Relaxed structures from a DFT study of one H2O molecule in organosilicate glass (SiCOH) with CH2 as a quarter of its bridges (modelled as Si32C16O48H32)

They can include metastable forms, forms that only their symmetry keeps from distorting, and reference structures, such as a clean host or a free molecule. Many lattices were held, and may come from another functional. Learned potentials proposed many of the starting structures, and made any amorphous part.

A cell of the film with one added H2O (16 C, 34 H, 49 O and 32 Si atoms), relaxed in r2SCAN+rVV10:
131
Lattice="12.08 0.0068 0.0927 0.0092 11.5785 -0.2185 0.0942 -0.2168 11.8765" pbc="T T T"
O 8.813 7.136 0.019
O 11.404 1.361 0.061
O 8.533 0.618 0.193
O 2.385 2.034 0.39
H 10.221 3.907 0.352
H 1.296 9.528 0.397
C 6.615 5.48 0.47
Si 8.471 5.643 0.65
O 11.209 7.995 0.712
H 3.86 6.695 0.774
Si 3.261 0.82 1.021
Si 1.515 3.265 0.995
O 4.73 1.34 1.396
C 1.466 9.304 1.448
H 2.494 8.936 1.545
Si 11.402 1.445 1.684
O 7.151 2.218 1.73
Si 8.267 1.018 1.753
O 1.071 6.52 1.831
C 4 6.457 1.84
Si 0.264 7.952 1.807
O 0.32 2.687 1.919
O 2.42 4.206 1.905
H 6.851 10.665 1.898
Si 5.539 5.391 1.986
O 11.991 0.046 2.258
O 5.177 3.826 2.309
H 4.224 7.409 2.342
O 2.55 0.268 2.373
Si 5.656 2.283 2.372
Si 2.399 5.74 2.403
C 9.096 5.802 2.42
H 9.65 6.748 2.413
Si 1.282 10.861 2.396
C 9.794 1.761 2.485
H 9.623 2.844 2.51
C 7.598 11.174 2.529
H 9.841 5.033 2.663
H 8.392 10.438 2.719
O 6.358 5.995 3.282
H 9.893 1.444 3.533
H 10.687 8.905 3.466
C 11.575 8.265 3.573
Si 7.889 5.857 3.824
O 2.261 5.602 4.021
H 11.249 7.323 4.035
O 1.167 10.547 3.99
C 5.671 1.592 4.088
H 4.796 10.206 4.153
Si 6.744 0.069 4.352
H 4.646 1.377 4.421
O 8.063 4.416 4.608
O 2.099 8.167 4.58
Si 0.731 9.096 4.604
H 6.212 9.271 4.582
H 6.041 2.388 4.749
H 7.913 8.184 4.696
C 5.707 10.226 4.776
C 8.17 7.197 5.099
Si 2.2 6.666 5.21
H 9.257 7.234 5.289
O 7.963 0.361 5.449
O 0.878 6.459 6.132
O 3.508 6.495 6.126
Si 8.356 4.118 6.166
H 0.556 1.842 6.257
O 9.961 4.017 6.436
C 0.156 9.231 6.353
H 0.803 3.58 6.457
H 11.221 9.655 6.482
Si 5.08 10.229 6.507
O 7.677 2.713 6.592
Si 8.351 1.24 6.745
Si 7.463 6.894 6.8
O 4.069 8.977 6.784
O 9.959 1.457 6.916
H 0.821 9.924 6.887
O 4.253 0.036 6.985
C 0.424 2.679 6.957
O 5.867 7.087 6.972
O 7.68 5.282 7.06
Si 4.322 7.425 7.161
Si 0.244 7.566 7.161
Si 10.695 2.866 7.35
O 10.873 6.989 7.623
H 8.534 8.893 7.689
O 6.227 10.137 7.682
O 7.853 0.568 8.107
C 8.284 7.911 8.107
O 2.899 1.831 8.27
O 1.216 7.681 8.45
Si 3.864 0.556 8.486
Si 1.407 2.421 8.499
H 6.506 4.548 8.487
O 3.794 7.107 8.67
Si 6.791 11.266 8.731
Si 9.756 7.096 8.798
O 10.345 3.206 8.922
H 5.037 4.501 8.948
H 7.55 8.086 8.903
H 10.601 10.394 9.01
O 3.01 10.93 8.957
O 1.67 3.894 9.14
H 9.955 0.45 9.208
O 5.919 4.171 9.164
H 5.767 1.852 9.345
O 9.284 5.614 9.259
C 5.407 0.82 9.477
O 0.589 1.437 9.505
Si 2.418 7.42 9.488
C 10.38 11.258 9.651
O 7.632 10.529 9.922
Si 10.186 4.465 9.962
O 10.476 7.885 10.034
O 11.639 5.207 10.121
Si 1.094 4.82 10.326
O 2.021 6.157 10.435
O 2.643 8.749 10.387
Si 2.501 10.367 10.374
H 5.184 0.698 10.543
Si 11.923 0.378 10.573
O 0.944 10.772 10.596
Si 8.999 10.796 10.806
H 8.786 3.192 11.513
C 9.479 4.04 11.608
Si 10.045 8.017 11.596
O 3.417 10.994 11.569
O 1.058 3.953 11.672
H 6.469 4.423 11.682
O 9.4 9.504 11.732
H 6.418 6.16 11.78

A cell of the film with one added H2O (16 C, 34 H, 49 O and 32 Si atoms), relaxed in r2SCAN+rVV10:
131
Lattice="12.08 0.0068 0.0927 0.0092 11.5785 -0.2185 0.0942 -0.2168 11.8765" pbc="T T T"
O 8.811 7.131 0.013
O 8.523 0.608 0.192
O 2.377 2.031 0.39
H 10.286 3.952 0.36
H 1.261 9.547 0.404
C 6.636 5.435 0.454
Si 8.491 5.631 0.646
H 3.861 6.669 0.735
O 11.205 7.986 0.716
Si 3.245 0.815 1.026
Si 1.51 3.269 0.986
O 4.718 1.326 1.398
C 1.448 9.315 1.45
H 2.481 8.954 1.529
Si 8.261 1.022 1.748
Si 11.392 1.454 1.681
O 7.138 2.215 1.719
O 1.081 6.527 1.83
C 4.01 6.451 1.804
Si 0.261 7.951 1.809
O 0.311 2.696 1.909
O 2.415 4.208 1.898
H 6.862 10.658 1.915
Si 5.545 5.381 1.964
O 11.976 0.058 2.269
O 5.165 3.822 2.295
H 4.238 7.411 2.287
O 2.535 0.272 2.381
Si 5.644 2.279 2.362
Si 2.412 5.744 2.391
C 9.106 5.803 2.416
H 9.654 6.753 2.406
Si 1.265 10.867 2.405
C 9.782 1.779 2.473
H 9.61 2.861 2.48
C 7.603 11.183 2.539
H 9.853 5.039 2.664
H 8.405 10.457 2.739
O 6.361 5.986 3.26
H 9.876 1.476 3.525
H 10.683 8.889 3.474
C 11.575 8.254 3.577
Si 7.891 5.86 3.809
O 2.294 5.614 4.01
H 11.257 7.31 4.038
O 1.149 10.549 3.999
C 5.667 1.604 4.085
H 4.79 10.222 4.154
Si 6.739 0.083 4.355
H 4.644 1.394 4.425
O 8.068 4.417 4.596
O 2.105 8.175 4.582
H 7.892 8.191 4.649
Si 0.728 9.091 4.608
H 6.206 9.285 4.577
H 6.042 2.408 4.733
C 5.702 10.241 4.774
C 8.165 7.216 5.067
Si 2.219 6.671 5.205
H 9.254 7.269 5.243
O 7.948 0.384 5.463
O 0.892 6.452 6.119
O 3.523 6.503 6.126
Si 8.384 4.139 6.152
H 0.554 1.768 6.264
H 0.83 3.508 6.416
O 9.987 3.995 6.404
C 0.149 9.216 6.356
H 11.21 9.628 6.481
Si 5.084 10.233 6.508
O 7.682 2.745 6.617
Si 8.34 1.254 6.76
Si 7.483 6.917 6.778
O 4.08 8.98 6.782
O 9.946 1.449 6.938
C 0.436 2.627 6.939
H 0.804 9.915 6.896
O 4.258 0.037 7.005
O 7.744 5.317 7.041
O 5.888 7.104 6.963
Si 4.341 7.427 7.164
Si 0.257 7.548 7.158
Si 10.713 2.855 7.339
O 10.892 6.958 7.63
H 8.588 8.905 7.665
O 6.243 10.139 7.672
O 7.8 0.623 8.126
C 8.314 7.93 8.084
O 2.903 1.822 8.298
O 1.235 7.671 8.44
Si 3.849 0.534 8.508
Si 1.404 2.405 8.496
H 7.111 3.199 8.572
O 3.817 7.13 8.676
Si 6.783 11.258 8.742
Si 9.77 7.097 8.795
O 10.383 3.227 8.905
H 7.578 8.128 8.872
H 10.586 10.409 8.991
O 2.981 10.906 8.958
O 1.632 3.889 9.114
H 9.939 0.468 9.226
H 7.353 4.539 9.234
O 9.277 5.623 9.275
O 7.127 3.62 9.444
C 5.373 0.749 9.542
O 0.588 1.422 9.504
Si 2.433 7.411 9.484
H 5.725 1.787 9.556
C 10.371 11.262 9.649
O 7.643 10.514 9.912
Si 10.194 4.464 9.962
O 10.479 7.891 10.033
O 11.638 5.229 10.12
Si 1.091 4.82 10.31
O 2.036 6.141 10.42
O 2.63 8.734 10.402
Si 2.48 10.349 10.382
Si 11.915 0.371 10.573
H 5.125 0.502 10.58
O 0.922 10.755 10.601
Si 9 10.789 10.807
H 8.853 3.174 11.537
C 9.524 4.039 11.62
Si 10.046 8.012 11.595
O 3.392 10.985 11.576
O 1.06 3.948 11.655
H 6.524 4.328 11.722
H 6.422 6.077 11.716
O 9.401 9.499 11.735
O 11.491 1.139 11.936

A cell of the film with one added H2O (16 C, 34 H, 49 O and 32 Si atoms), relaxed in r2SCAN+rVV10:
131
Lattice="12.08 0.0068 0.0927 0.0092 11.5785 -0.2185 0.0942 -0.2168 11.8765" pbc="T T T"
O 8.784 7.133 -0.037
O 8.546 0.611 0.199
O 2.389 2.023 0.412
H 10.274 3.968 0.368
C 6.621 5.416 0.441
H 1.228 9.532 0.396
Si 8.472 5.651 0.637
H 3.847 6.613 0.688
O 11.182 7.955 0.721
Si 3.245 0.796 1.047
Si 1.522 3.259 1.006
O 4.719 1.296 1.428
C 1.42 9.299 1.442
H 2.453 8.94 1.515
Si 11.386 1.445 1.679
O 7.134 2.203 1.712
Si 8.266 1.021 1.754
C 4.003 6.43 1.762
O 1.089 6.518 1.824
Si 0.243 7.926 1.814
O 0.32 2.678 1.934
O 2.4 4.192 1.944
H 6.878 10.652 1.915
Si 5.53 5.364 1.957
H 4.235 7.404 2.214
O 11.956 0.045 2.26
O 5.152 3.801 2.275
O 2.514 0.251 2.389
Si 5.647 2.266 2.374
Si 2.414 5.744 2.397
C 9.054 5.88 2.398
H 9.5 6.883 2.387
Si 1.241 10.845 2.403
C 9.783 1.794 2.476
H 9.616 2.878 2.482
C 7.617 11.177 2.543
H 9.884 5.218 2.678
H 8.42 10.454 2.742
O 6.327 5.957 3.267
H 9.881 1.492 3.529
H 10.66 8.824 3.501
H 11.881 3.872 3.563
C 11.569 8.21 3.587
Si 7.867 5.863 3.805
O 11.516 4.654 4.006
O 2.369 5.637 4.015
H 11.288 7.241 4.024
O 1.111 10.532 3.994
C 5.69 1.602 4.099
H 4.788 10.227 4.159
Si 6.753 0.071 4.362
H 4.67 1.403 4.455
O 8.084 4.421 4.59
O 2.104 8.181 4.596
Si 0.71 9.069 4.61
H 6.198 9.275 4.569
H 6.082 2.405 4.739
H 7.868 8.19 4.668
H 11.114 4.354 4.837
C 5.705 10.233 4.773
C 8.139 7.209 5.075
Si 2.238 6.676 5.216
H 9.232 7.255 5.232
O 7.964 0.352 5.471
O 0.92 6.444 6.139
O 3.536 6.508 6.145
Si 8.371 4.129 6.151
H 0.57 1.825 6.261
O 9.993 3.987 6.398
C 0.139 9.203 6.36
H 0.818 3.567 6.456
H 11.197 9.604 6.494
Si 5.093 10.226 6.51
O 7.699 2.721 6.586
Si 8.357 1.244 6.754
Si 7.485 6.899 6.795
O 4.093 8.977 6.803
O 9.968 1.442 6.928
H 0.795 9.909 6.889
O 4.261 0.03 6.996
C 0.435 2.665 6.955
O 7.749 5.303 7.045
O 5.895 7.094 7.005
Si 4.349 7.423 7.188
Si 0.266 7.538 7.165
Si 10.708 2.849 7.356
O 10.904 6.937 7.63
H 8.602 8.896 7.654
O 6.251 10.147 7.675
O 7.85 0.6 8.129
C 8.328 7.926 8.084
O 2.901 1.815 8.281
Si 3.861 0.539 8.495
Si 1.413 2.414 8.502
O 1.231 7.675 8.458
O 3.814 7.127 8.697
Si 6.803 11.266 8.736
Si 9.78 7.088 8.792
O 10.346 3.213 8.915
H 7.597 8.128 8.876
H 10.609 10.388 9.018
O 3.02 10.912 8.975
O 1.669 3.883 9.143
H 9.956 0.442 9.212
O 9.294 5.616 9.272
H 5.771 1.836 9.357
C 5.405 0.808 9.491
O 0.586 1.43 9.499
Si 2.429 7.413 9.499
C 10.384 11.253 9.655
O 7.638 10.53 9.928
Si 10.198 4.467 9.967
O 10.496 7.886 10.028
O 11.653 5.2 10.127
Si 1.107 4.813 10.331
O 2.035 6.144 10.441
O 2.632 8.738 10.412
Si 2.497 10.352 10.39
Si 11.924 0.377 10.573
H 5.184 0.685 10.556
O 0.943 10.772 10.601
Si 9.007 10.788 10.811
H 8.853 3.17 11.565
C 9.512 4.047 11.624
Si 10.041 8.002 11.585
O 3.408 10.98 11.587
O 1.074 3.941 11.677
H 6.521 4.286 11.74
H 6.388 6.034 11.681
O 9.405 9.494 11.732
O 11.507 1.158 11.934

A cell of the film with one added H2O (16 C, 34 H, 49 O and 32 Si atoms), relaxed in r2SCAN+rVV10:
131
Lattice="12.08 0.0068 0.0927 0.0092 11.5785 -0.2185 0.0942 -0.2168 11.8765" pbc="T T T"
O 8.802 7.067 0.042
O 8.537 0.558 0.178
O 2.387 1.981 0.379
H 10.314 3.906 0.361
H 1.28 9.475 0.383
C 6.645 5.338 0.473
Si 8.501 5.562 0.666
O 11.202 7.921 0.715
H 3.884 6.61 0.756
Si 3.267 0.763 1.002
Si 1.516 3.207 0.991
O 4.735 1.291 1.371
C 1.461 9.244 1.431
H 2.49 8.875 1.515
Si 8.272 0.947 1.743
Si 11.408 1.381 1.677
O 7.153 2.146 1.724
C 4.023 6.385 1.825
O 1.083 6.467 1.842
Si 0.264 7.895 1.804
O 0.314 2.634 1.903
O 2.424 4.146 1.906
H 6.866 10.581 1.875
Si 5.558 5.31 1.995
O 12.001 -0.013 2.257
O 2.566 0.187 2.34
O 5.19 3.753 2.347
H 4.251 7.341 2.315
Si 5.66 2.202 2.38
Si 2.414 5.684 2.389
C 9.115 5.709 2.437
H 9.68 6.649 2.436
Si 1.294 10.801 2.388
C 9.797 1.689 2.476
H 9.624 2.771 2.51
C 7.616 11.086 2.505
H 9.849 4.929 2.678
H 8.417 10.353 2.677
O 6.378 5.943 3.271
H 9.897 1.364 3.521
H 10.694 8.853 3.466
C 11.578 8.207 3.569
Si 7.901 5.776 3.835
O 2.292 5.517 4.016
H 11.248 7.268 4.031
O 1.19 10.475 3.98
C 5.676 1.467 4.074
H 4.86 10.059 4.13
Si 6.771 -0.032 4.335
H 4.641 1.229 4.349
H 2.603 3.477 4.36
O 2.648 2.544 4.623
O 8.034 4.329 4.616
O 2.105 8.082 4.555
Si 0.746 9.03 4.593
H 6.285 9.165 4.618
H 7.983 8.102 4.7
H 5.999 2.258 4.765
C 5.756 10.114 4.774
C 8.203 7.109 5.107
Si 2.205 6.593 5.205
H 9.289 7.11 5.309
O 7.99 0.282 5.426
H 3.047 2.543 5.503
O 0.874 6.386 6.113
O 3.504 6.413 6.129
H 0.567 1.887 6.204
Si 8.32 4.042 6.182
C 0.177 9.161 6.344
O 9.928 3.942 6.446
H 0.75 3.602 6.52
H 11.245 9.592 6.471
Si 5.083 10.138 6.487
O 7.655 2.622 6.598
Si 8.352 1.157 6.73
Si 7.467 6.814 6.799
O 4.048 8.905 6.752
O 4.266 -0.043 6.944
O 9.954 1.382 6.92
O 5.874 7.06 6.922
H 0.846 9.849 6.879
C 0.4 2.661 6.965
O 7.661 5.211 7.065
Si 4.328 7.358 7.146
Si 0.253 7.495 7.153
Si 10.674 2.8 7.356
O 10.881 6.929 7.627
H 8.529 8.817 7.688
O 6.199 10.043 7.694
O 7.845 0.465 8.081
C 8.284 7.834 8.109
O 2.879 1.743 8.184
Si 3.852 0.479 8.437
O 1.236 7.603 8.432
Si 1.4 2.351 8.482
O 3.819 7.062 8.663
Si 6.783 11.181 8.718
Si 9.76 7.025 8.799
O 10.321 3.123 8.932
H 7.55 8.007 8.905
O 3.01 10.86 8.928
H 10.605 10.313 9.009
H 9.957 0.368 9.192
O 1.715 3.797 9.158
H 5.779 1.78 9.264
O 9.296 5.543 9.267
C 5.397 0.763 9.433
O 0.596 1.359 9.489
Si 2.438 7.355 9.474
C 10.38 11.181 9.643
O 7.621 10.466 9.922
Si 10.209 4.396 9.957
O 10.471 7.809 10.044
O 11.671 5.126 10.069
Si 1.122 4.75 10.313
O 2.043 6.09 10.419
O 2.65 8.687 10.374
Si 2.507 10.304 10.354
H 5.171 0.683 10.502
Si 11.925 0.306 10.562
O 0.949 10.701 10.577
Si 8.996 10.728 10.798
O 3.429 10.951 11.532
H 8.894 3.102 11.566
C 9.544 3.985 11.626
Si 10.035 7.946 11.603
O 1.064 3.912 11.677
H 6.422 5.951 11.702
O 9.39 9.435 11.728
H 6.541 4.202 11.783
O 11.507 1.071 11.928

A cell of the film with one added H2O (16 C, 34 H, 49 O and 32 Si atoms), relaxed in r2SCAN+rVV10:
131
Lattice="12.08 0.0068 0.0927 0.0092 11.5785 -0.2185 0.0942 -0.2168 11.8765" pbc="T T T"
O 9.254 9.769 -0.078
H 6.444 4.4 0.013
O 8.696 7.176 0.094
O 8.547 0.694 0.238
H 1.078 9.596 0.329
O 2.364 2.086 0.382
H 10.319 4.078 0.403
C 6.601 5.357 0.528
Si 8.445 5.654 0.71
O 11.111 7.959 0.731
H 3.859 6.618 0.755
Si 3.216 0.861 1.02
Si 1.5 3.328 0.978
H 2.373 9.035 1.398
C 1.328 9.363 1.363
O 4.675 1.357 1.452
Si 11.35 1.547 1.65
Si 8.25 1.067 1.801
O 7.092 2.227 1.792
C 3.996 6.458 1.837
O 1.06 6.572 1.802
Si 0.201 7.971 1.786
O 0.293 2.765 1.894
O 2.4 4.249 1.911
Si 5.505 5.365 2.048
H 6.858 10.687 1.953
O 11.897 0.128 2.221
O 2.461 0.293 2.348
H 4.238 7.445 2.254
Si 1.163 10.901 2.337
O 5.124 3.812 2.428
Si 2.377 5.787 2.396
C 9.762 1.877 2.479
Si 5.605 2.268 2.455
H 9.561 2.954 2.461
C 9.059 5.77 2.483
H 9.593 6.728 2.508
C 7.625 11.195 2.56
H 9.823 5.012 2.698
H 8.431 10.466 2.718
H 3.736 10.544 3.009
O 4.073 9.646 3.145
O 6.331 5.98 3.328
H 10.604 8.869 3.448
H 9.895 1.608 3.536
C 11.516 8.263 3.559
H 3.45 9.232 3.77
Si 7.851 5.802 3.889
O 1.066 10.575 3.933
O 2.18 5.66 4.01
H 11.222 7.313 4.024
C 5.603 1.487 4.138
Si 6.854 0.101 4.414
H 4.592 1.127 4.373
H 5.83 9.484 4.43
H 7.908 8.121 4.645
O 2.024 8.226 4.579
Si 0.634 9.139 4.583
O 7.971 4.367 4.702
H 5.815 2.266 4.885
C 8.166 7.167 5.116
Si 2.124 6.713 5.205
C 6.254 10.19 5.152
O 8.133 0.649 5.325
H 9.252 7.195 5.303
H 7.186 9.752 5.538
O 0.8 6.529 6.127
O 3.439 6.546 6.103
H 0.491 1.924 6.228
Si 8.273 4.14 6.278
C 0.078 9.296 6.335
H 0.748 3.661 6.443
O 9.891 4.046 6.503
H 11.141 9.713 6.472
O 4.037 9.039 6.633
Si 5.134 10.247 6.609
Si 8.351 1.286 6.786
O 7.628 2.747 6.81
Si 7.418 6.926 6.804
H 0.745 10.002 6.85
C 0.385 2.752 6.94
O 5.824 7.165 6.889
O 4.321 0.085 6.977
O 9.936 1.496 7.083
O 7.624 5.336 7.125
Si 4.284 7.499 7.092
Si 0.183 7.639 7.167
Si 10.671 2.929 7.414
O 10.817 7.074 7.659
H 8.461 8.947 7.721
O 7.751 0.368 7.953
O 5.988 10.07 8.008
C 8.21 7.957 8.121
O 2.878 1.88 8.205
O 1.177 7.764 8.436
Si 3.875 0.637 8.456
Si 1.39 2.477 8.462
O 3.772 7.246 8.613
Si 9.685 7.154 8.822
Si 6.729 11.286 8.807
H 7.465 8.118 8.91
O 10.376 3.283 8.99
O 3.038 11.014 8.953
O 1.647 3.943 9.116
H 10.577 10.402 9.072
H 9.917 0.448 9.217
H 5.813 1.972 9.211
O 9.26 5.663 9.298
C 5.417 0.976 9.453
O 0.568 1.481 9.455
Si 2.404 7.505 9.451
C 10.357 11.286 9.685
Si 10.207 4.554 10.004
O 7.603 10.629 10.008
O 11.654 5.314 10.122
O 10.364 7.942 10.079
Si 1.107 4.893 10.299
O 2.045 6.221 10.384
O 2.613 8.825 10.365
Si 2.498 10.441 10.356
H 5.183 0.973 10.524
Si 11.906 0.449 10.553
O 0.944 10.86 10.576
Si 8.986 10.854 10.867
H 8.931 3.212 11.597
O 1.08 4.027 11.648
Si 9.94 8.044 11.644
O 3.408 11.051 11.562
C 9.542 4.123 11.664
H 6.346 5.919 11.712
O 11.484 1.248 11.902

A cell of the film with one added H2O (16 C, 34 H, 49 O and 32 Si atoms), relaxed in r2SCAN+rVV10:
131
Lattice="11.8382 0.1619 0.2626 0.1612 11.999 0.07 0.2624 0.0721 12.0268" pbc="T T T"
C 9.431 9.138 0.272
O 1.886 6.976 0.358
H 2.046 7.934 0.416
O 8.149 4.06 0.473
H 9.836 10.041 0.749
O 4.853 1.446 0.806
H 1.366 0.915 0.896
O 8.382 6.61 0.937
O 2.393 9.767 0.974
H 7.45 11.502 1.05
H 4.166 3.86 1.371
Si 8.544 8.108 1.574
Si 5.902 9.681 1.554
H 7.338 2.474 1.74
Si 8.109 5.175 1.656
C 6.706 11.324 1.836
O 7.044 8.605 1.967
Si 5.642 0.894 2.135
H 1.183 4.956 2.143
C 4.129 4.078 2.446
O 6.661 5.114 2.373
H 10.362 4.849 2.462
H 3.971 5.168 2.521
H 2.364 7.411 2.516
O 4.591 9.504 2.493
Si 2.976 9.678 2.495
C 6.732 2.279 2.632
H 0.302 3.531 2.736
H 7.292 11.135 2.752
O 2.356 1.746 2.864
H 10.565 8.31 2.933
C 1.081 4.259 2.987
C 9.394 4.968 2.969
Si 5.861 3.865 3.123
C 9.524 8.042 3.165
C 2.153 8.231 3.218
H 1.068 8.401 3.155
O 2.571 11.091 3.175
Si 2.662 3.323 3.258
O 4.619 0.563 3.378
H 7.422 1.98 3.426
H 9.234 4.05 3.551
Si 3.017 0.479 3.667
H 9.149 8.833 3.83
Si 9.659 6.432 4.107
Si 0.644 5.186 4.513
O 11.205 6.339 4.633
O 3.037 3.313 4.858
O 1.919 6.085 4.949
Si 2.471 7.602 4.893
C 6.061 4.102 4.976
H 7.036 4.613 5.048
H 6.908 0.753 5.11
H 5.317 4.841 5.314
O 4.055 7.553 5.263
O 8.689 6.392 5.435
C 2.634 0.604 5.451
H 1.55 0.459 5.56
H 8.261 1.775 5.612
O 0.342 4.13 5.721
C 7.299 1.357 5.942
H 8.961 10.671 5.858
O 1.725 8.543 5.975
Si 3.127 2.25 6.09
H 3.277 11.785 6.061
O 6.502 7.616 6.156
Si 6.141 2.771 6.281
Si 4.973 7.967 6.514
O 4.647 2.212 6.64
Si 7.898 7.008 6.707
O 4.786 9.539 6.835
C 9.132 10.975 6.903
H 10.02 11.631 6.869
O 2.127 2.827 7.238
Si 0.981 3.969 7.195
Si 7.599 0.148 7.314
Si 0.912 8.914 7.304
O 11.171 9.027 7.255
O 8.72 8.197 7.415
O 6.734 3.42 7.659
O 1.646 5.374 7.677
O 1.303 10.442 7.703
O 6.332 11.425 7.665
O 7.586 5.894 7.841
O 4.508 7.173 7.842
Si 9.69 9.439 7.78
Si 5.066 10.548 8.076
O 3.727 11.416 8.326
O 11.629 3.754 8.486
O 1.288 7.856 8.484
Si 6.872 4.673 8.64
O 8.046 0.864 8.716
Si 2.197 11.163 8.858
Si 1.548 6.327 8.987
O 1.459 0.632 9.192
O 5.384 5.094 9.156
Si 4.558 6.471 9.289
O 9.808 9.623 9.401
O 5.369 9.75 9.44
H 3.87 2.275 9.452
O 3.011 6.249 9.753
O 7.734 4.264 9.935
Si 11.632 4.059 10.09
H 11.131 6.415 10.118
H 2.808 9.194 10.179
Si 7.65 0.698 10.272
C 2.152 10.06 10.319
C 12.047 5.851 10.357
O 5.293 7.374 10.416
O 7.592 8.749 10.405
H 1.129 9.675 10.427
O 6.05 0.708 10.469
Si 1.786 1.575 10.516
C 3.563 2.144 10.499
O 0.871 2.917 10.527
Si 5.989 8.824 10.597
O 10.184 3.685 10.665
Si 8.861 9.725 10.723
O 8.382 11.278 10.896
H 3.611 3.137 10.964
Si 8.64 3.512 11.036
O 8.288 1.927 11.113
H 0.443 5.902 11.144
Si 4.711 0.989 11.347
H 2.641 6.751 11.603
O 4.141 11.555 11.646
Si 2.626 10.974 11.826
H 0.328 0.236 11.967
C 1.4 0.476 11.978
H 10.569 8.592 12.039
O 5.694 9.399 12.063

A cell of the film with one added H2O (16 C, 34 H, 49 O and 32 Si atoms), relaxed in r2SCAN+rVV10:
131
Lattice="11.8382 0.1619 0.2626 0.1612 11.999 0.07 0.2624 0.0721 12.0268" pbc="T T T"
C 9.448 9.133 0.259
O 8.115 4.068 0.464
H 9.871 10.025 0.743
O 4.806 1.431 0.805
H 1.41 0.943 0.865
O 8.368 6.611 0.935
O 2.406 9.817 0.98
H 7.437 11.527 1.033
H 4.135 3.849 1.383
Si 5.915 9.688 1.548
Si 8.553 8.112 1.564
H 7.298 2.476 1.72
Si 8.08 5.178 1.654
C 6.702 11.338 1.824
O 7.062 8.622 1.97
Si 5.613 0.889 2.13
H 1.12 4.865 2.137
O 6.63 5.113 2.369
C 4.099 4.057 2.46
H 10.332 4.828 2.455
H 2.499 7.364 2.481
O 4.607 9.502 2.485
Si 2.989 9.668 2.48
C 6.703 2.278 2.619
H 3.934 5.145 2.553
H 7.298 11.161 2.737
H 0.265 3.466 2.809
O 2.34 1.706 2.886
H 10.583 8.297 2.918
C 1.049 4.205 3.011
C 9.368 4.964 2.966
Si 5.84 3.859 3.126
C 9.539 8.039 3.15
H 1.115 8.288 3.052
C 2.203 8.175 3.163
O 2.577 11.036 3.246
Si 2.641 3.282 3.277
O 4.605 0.546 3.383
H 7.403 1.974 3.403
H 9.201 4.051 3.554
Si 3.008 0.445 3.701
H 9.176 8.836 3.812
Si 9.653 6.431 4.097
Si 0.637 5.176 4.519
O 11.202 6.328 4.617
O 3.013 3.295 4.875
O 1.922 6.073 4.93
Si 2.482 7.588 4.87
C 6.046 4.092 4.979
H 7.021 4.605 5.049
H 6.912 0.747 5.097
H 5.302 4.829 5.324
O 4.057 7.549 5.274
O 8.683 6.4 5.422
C 2.614 0.594 5.48
H 1.524 0.476 5.57
H 8.263 1.766 5.614
O 0.336 4.15 5.748
H 8.823 10.568 5.849
C 7.297 1.348 5.934
O 1.703 8.545 5.915
Si 3.114 2.236 6.111
O 6.522 7.67 6.146
H 3.236 11.769 6.097
Si 6.135 2.755 6.282
Si 4.984 7.978 6.518
O 4.64 2.203 6.648
Si 7.898 7.014 6.701
H 9.96 11.574 6.749
O 4.762 9.546 6.843
C 9.077 10.92 6.862
Si 0.999 3.993 7.208
O 11.176 9.038 7.236
O 11.181 1.229 7.26
O 2.125 2.834 7.265
Si 0.917 8.92 7.264
O 8.754 8.15 7.449
Si 7.76 12.128 7.37
H 10.803 2.068 7.562
O 6.731 3.401 7.661
O 1.677 5.385 7.69
O 1.329 10.44 7.672
O 6.315 11.442 7.673
O 7.547 5.884 7.803
O 4.562 7.163 7.844
Si 9.691 9.434 7.768
H 11.858 1.04 7.932
Si 5.062 10.551 8.083
O 3.728 11.426 8.349
O 1.31 7.867 8.444
O 11.628 3.819 8.507
Si 6.867 4.665 8.629
O 8.061 0.851 8.697
Si 2.198 11.145 8.853
Si 1.599 6.359 8.989
O 1.431 0.625 9.163
O 5.388 5.076 9.173
Si 4.589 6.474 9.301
H 3.897 2.217 9.393
O 9.835 9.644 9.387
O 5.367 9.743 9.438
O 3.044 6.289 9.754
O 7.771 4.277 9.904
Si 11.66 4.109 10.118
H 11.197 6.473 10.218
H 2.759 9.176 10.197
Si 7.688 0.711 10.259
C 2.126 10.062 10.319
C 3.582 2.13 10.442
C 12.115 5.892 10.394
O 5.361 7.362 10.412
O 7.616 8.783 10.385
H 1.093 9.709 10.436
O 6.092 0.734 10.49
Si 1.801 1.579 10.486
O 0.89 2.928 10.506
Si 6.014 8.829 10.591
O 10.211 3.763 10.704
Si 8.89 9.746 10.71
H 3.641 3.141 10.866
O 8.425 11.301 10.901
Si 8.658 3.54 11.027
O 8.349 1.947 11.075
H 0.563 5.898 11.178
Si 4.722 0.985 11.325
O 4.154 11.546 11.577
Si 2.637 10.98 11.811
H 0.354 0.261 11.966
C 1.427 0.497 11.955
H 10.575 8.576 12.02
O 5.719 9.403 12.057
